Relaxed structures: Na2LiSbO4

Films of Na2LiSbO4 with (11-20) faces were cut to different thicknesses. Each has the bulk's composition, and bare surfaces. Indices refer to the conventional cell of the ordered crystal (P-6m2). The in-plane lattice was held at the bulk's, and all atoms relaxed.

The (11-20) surface of Na2LiSbO4 (P-6m2), 3.6 Å film, relaxed in PBEsol (Quantum ESPRESSO):
16
Lattice="9.2477 0 0 0 6.2543 0 0 0 14.801" pbc="T T F"
O 1.728 2.847 5.741
O 7.52 2.847 5.741
Sb 0 2.664 6.376
Li 4.624 3.993 6.427
Na 3.046 1.058 6.503
Na 6.202 1.058 6.503
O 0 0.727 6.849
O 4.624 5.653 7.236
O 4.624 2.526 7.565
O 0 3.854 7.952
Na 3.046 4.186 8.298
Na 6.202 4.186 8.298
Li 4.624 0.866 8.374
Sb 0 5.791 8.425
O 1.728 5.975 9.06
O 7.52 5.975 9.06

The (11-20) surface of Na2LiSbO4 (P-6m2), 5.4 Å film, relaxed in PBEsol (Quantum ESPRESSO):
24
Lattice="9.2477 0 0 0 6.2543 0 0 0 16.602" pbc="T T F"
O 1.769 2.966 5.927
O 7.478 2.966 5.927
Na 2.618 0.632 6.217
Na 6.63 0.632 6.217
Sb 0 2.633 6.378
O 0 0.684 6.57
O 4.624 0.086 6.744
Li 4.624 4.585 7.033
Li 4.624 1.229 8.301
O 4.624 3.229 8.301
O 0 3.304 8.301
Na 2.473 3.529 8.301
Na 6.775 3.529 8.301
O 1.873 5.73 8.301
O 7.375 5.73 8.301
Sb 0 5.897 8.301
Li 4.624 4.585 9.569
O 4.624 0.086 9.858
O 0 0.684 10.032
Sb 0 2.633 10.224
Na 2.618 0.632 10.385
Na 6.63 0.632 10.385
O 1.769 2.966 10.675
O 7.478 2.966 10.675

The (11-20) surface of Na2LiSbO4 (P-6m2), 7.2 Å film, relaxed in PBEsol (Quantum ESPRESSO):
32
Lattice="9.2477 0 0 0 6.2543 0 0 0 18.403" pbc="T T F"
O 1.76 3.2 5.785
O 7.488 3.2 5.785
Sb 0 2.942 6.299
Li 4.624 3.895 6.32
O 0 1.061 6.841
Na 3.12 0.968 6.913
Na 6.128 0.968 6.913
O 4.624 5.475 7.203
O 4.624 2.57 7.599
Na 2.712 4.049 7.879
Na 6.536 4.049 7.879
O 0 4.046 8.02
Sb 0 6.167 8.444
O 1.868 6.064 8.608
O 7.38 6.064 8.608
Li 4.624 5.74 8.994
Li 4.624 2.613 9.409
O 1.868 2.937 9.795
O 7.38 2.937 9.795
Sb 0 3.04 9.958
O 0 0.918 10.383
Na 2.712 0.922 10.524
Na 6.536 0.922 10.524
O 4.624 5.697 10.804
O 4.624 2.348 11.2
Na 3.12 4.095 11.49
Na 6.128 4.095 11.49
O 0 4.188 11.562
Li 4.624 0.768 12.083
Sb 0 6.069 12.104
O 1.76 0.072 12.618
O 7.488 0.072 12.618

The (11-20) surface of Na2LiSbO4 (P-6m2), 9.0 Å film, relaxed in PBEsol (Quantum ESPRESSO):
40
Lattice="9.2477 0 0 0 6.2543 0 0 0 20.204" pbc="T T F"
O 1.772 3.188 5.869
O 7.476 3.188 5.869
Sb 0 2.925 6.349
Na 2.998 0.832 6.607
Na 6.249 0.832 6.607
O 0 0.983 6.612
Li 4.624 3.581 6.667
O 4.624 5.371 6.968
O 0 3.953 8.128
O 4.624 2.231 8.199
Na 2.949 4.195 8.336
Na 6.299 4.195 8.336
Sb 0 6.176 8.277
O 1.863 6.145 8.37
O 7.385 6.145 8.37
Li 4.624 0.101 8.517
O 0 1.079 10.102
Na 2.795 1.075 10.102
Na 6.453 1.075 10.102
Sb 0 3.119 10.102
O 1.871 3.188 10.102
Li 4.624 3.197 10.102
O 7.376 3.188 10.102
O 4.624 5.248 10.102
Li 4.624 0.101 11.687
O 1.863 6.145 11.834
O 7.385 6.145 11.834
Na 2.949 4.195 11.868
Na 6.299 4.195 11.868
Sb 0 6.176 11.927
O 4.624 2.231 12.005
O 0 3.953 12.075
O 4.624 5.371 13.236
Li 4.624 3.581 13.537
Na 2.998 0.832 13.596
Na 6.249 0.832 13.596
O 0 0.983 13.592
Sb 0 2.925 13.855
O 1.772 3.188 14.335
O 7.476 3.188 14.335
